Relaxed point defects in Sc4AsSe4 (I4/m)

Each is one defect in a periodic cell, named by the atoms that it adds and removes. Nearby atoms may have rearranged, and its site needn't be the most stable one. Unless it was free, the lattice is the bulk crystal's, which may come from another functional.

One Sc vacancy (As6Sc23Se24), relaxed in r2SCAN:
53
Lattice="4.2962 4.2962 8.2156 -4.2962 -4.2962 8.2156 17.1849 0 0" pbc="T T T"
Se 2.599 -0.861 2.745
Se 5.949 0.86 2.744
Se 14.587 0.884 2.743
Se 11.207 -0.842 2.752
Se 13.752 -1.653 5.436
Sc -0.895 -2.451 5.548
Sc 7.764 -2.467 5.487
Se 5.149 -1.69 5.475
Sc 2.456 -0.838 5.482
Sc 11.12 -0.832 5.547
As 8.599 0.003 5.462
As 17.183 0.01 5.496
Sc 6.129 0.829 5.479
Sc 14.7 0.83 5.519
Se 3.438 1.667 5.458
Se 12.033 1.708 5.474
Sc 9.422 2.474 5.484
Sc 18.026 2.493 5.452
As 4.276 -4.291 8.216
Sc 1.775 -3.472 8.216
Sc 10.528 -3.42 8.216
Se -0.822 -2.638 8.216
Se 7.736 -2.591 8.216
Sc 5.125 -1.836 8.216
Se 2.607 -0.865 8.216
Se 11.229 -0.829 8.216
Se 5.974 0.845 8.216
Se 14.59 0.933 8.216
Sc 12.064 1.782 8.216
Sc 3.456 1.854 8.216
Se 9.448 2.589 8.216
Se 18.049 2.669 8.216
Sc 6.712 3.5 8.216
Sc 15.349 3.473 8.216
As 4.303 4.266 8.216
Sc -0.895 -2.451 10.883
Sc 7.764 -2.467 10.944
Sc 2.456 -0.838 10.949
Sc 11.12 -0.832 10.884
As 17.183 0.01 10.936
Sc 14.7 0.83 10.912
Sc 9.422 2.474 10.947
Se 5.149 -1.69 10.956
Se 13.752 -1.653 10.995
As 8.599 0.003 10.969
Sc 6.129 0.829 10.952
Se 3.438 1.667 10.973
Se 12.033 1.708 10.957
Sc 18.026 2.493 10.979
Se 2.599 -0.861 13.687
Se 11.207 -0.842 13.679
Se 5.949 0.86 13.687
Se 14.587 0.884 13.688

One Se vacancy (As6Sc24Se23), relaxed in r2SCAN:
53
Lattice="4.2962 4.2962 8.2156 -4.2962 -4.2962 8.2156 17.1849 0 0" pbc="T T T"
Se 11.197 -0.86 2.73
Se 2.606 -0.849 2.741
Se 5.991 0.854 2.739
Se 14.584 0.851 2.738
Sc 14.691 0.854 5.421
Sc -0.835 -2.472 5.48
Sc 7.751 -2.479 5.457
Se 5.144 -1.686 5.478
Se 13.754 -1.669 5.499
Sc 2.476 -0.834 5.479
Sc 11.067 -0.834 5.487
As 8.596 -0.003 5.484
As 17.165 0.011 5.535
Sc 6.126 0.838 5.475
Se 3.446 1.695 5.474
Se 12.055 1.689 5.489
Sc 9.446 2.47 5.478
Sc 18.019 2.478 5.485
Sc 1.851 -3.466 8.216
Sc 10.413 -3.453 8.216
Se -0.844 -2.615 8.216
Se 7.736 -2.632 8.216
Sc 13.735 -1.894 8.216
Sc 5.138 -1.841 8.216
Se 2.603 -0.854 8.216
Se 11.252 -0.847 8.216
Se 5.992 0.84 8.216
Sc 3.464 1.804 8.216
Sc 12.057 1.802 8.216
Se 9.472 2.599 8.216
Se 18.036 2.598 8.216
Sc 6.796 3.434 8.216
Sc 15.377 3.454 8.216
As 4.3 4.279 8.216
As 12.907 4.275 8.216
Se 13.754 -1.669 10.933
Sc 11.067 -0.834 10.944
As 8.596 -0.003 10.948
As 17.165 0.011 10.896
Se 12.055 1.689 10.943
Sc 18.019 2.478 10.946
Sc -0.835 -2.472 10.951
Sc 7.751 -2.479 10.974
Se 5.144 -1.686 10.954
Sc 2.476 -0.834 10.952
Sc 6.126 0.838 10.956
Sc 14.691 0.854 11.01
Se 3.446 1.695 10.957
Sc 9.446 2.47 10.953
Se 11.197 -0.86 13.701
Se 2.606 -0.849 13.69
Se 5.991 0.854 13.692
Se 14.584 0.851 13.693
